Relaxed crystal structures

PbI2 (R-3m), relaxed in rev-vdW-DF2:
{"group": "R-3m", "cell": {"a": 4.568, "c": 21.299}, "sites": [["Pb", "3a", 0, 0, 0], ["I", "6c", 0, 0, 0.2441]]}

PbI2 (R-3m), relaxed in rev-vdW-DF2:
{"group": "R-3m", "cell": {"a": 4.569, "c": 42.341}, "sites": [["Pb", "3a", 0, 0, 0], ["Pb", "3b", 0, 0, 0.5], ["I", "6c", 0, 0, 0.3782], ["I", "6c", 0, 0, 0.2115]]}

PbI2 (P4/nmm), relaxed in rev-vdW-DF2:
{"group": "P4/nmm", "origin": 2, "cell": {"a": 5.289, "c": 8.244}, "sites": [["Pb", "2c", 0.25, 0.25, 0.2413], ["I", "2a", 0.75, 0.25, 0], ["I", "2c", 0.25, 0.25, 0.633]]}

PbI2 (P63/mmc), relaxed in rev-vdW-DF2:
{"group": "P6_3/mmc", "cell": {"a": 4.415, "c": 14.911}, "sites": [["Pb", "2c", "1/3", "2/3", 0.25], ["I", "4f", "1/3", "2/3", 0.6124]]}

PbI4 (I4/mmm), relaxed in rev-vdW-DF2:
{"group": "I4/mmm", "cell": {"a": 6.435, "c": 9.965}, "sites": [["Pb", "2a", 0, 0, 0], ["I", "4c", 0, 0.5, 0], ["I", "4e", 0, 0, 0.3164]]}

PbI (P-3m1), relaxed in rev-vdW-DF2:
{"group": "P-3m1", "cell": {"a": 4.014, "c": 10.926}, "sites": [["Pb", "2c", 0, 0, 0.1469], ["I", "2d", "1/3", "2/3", 0.3494]]}

PbI2 (R-3m), relaxed in rev-vdW-DF2:
{"group": "R-3m", "cell": {"a": 4.543, "c": 23.739}, "sites": [["Pb", "3a", 0, 0, 0], ["I", "6c", 0, 0, 0.4141]]}
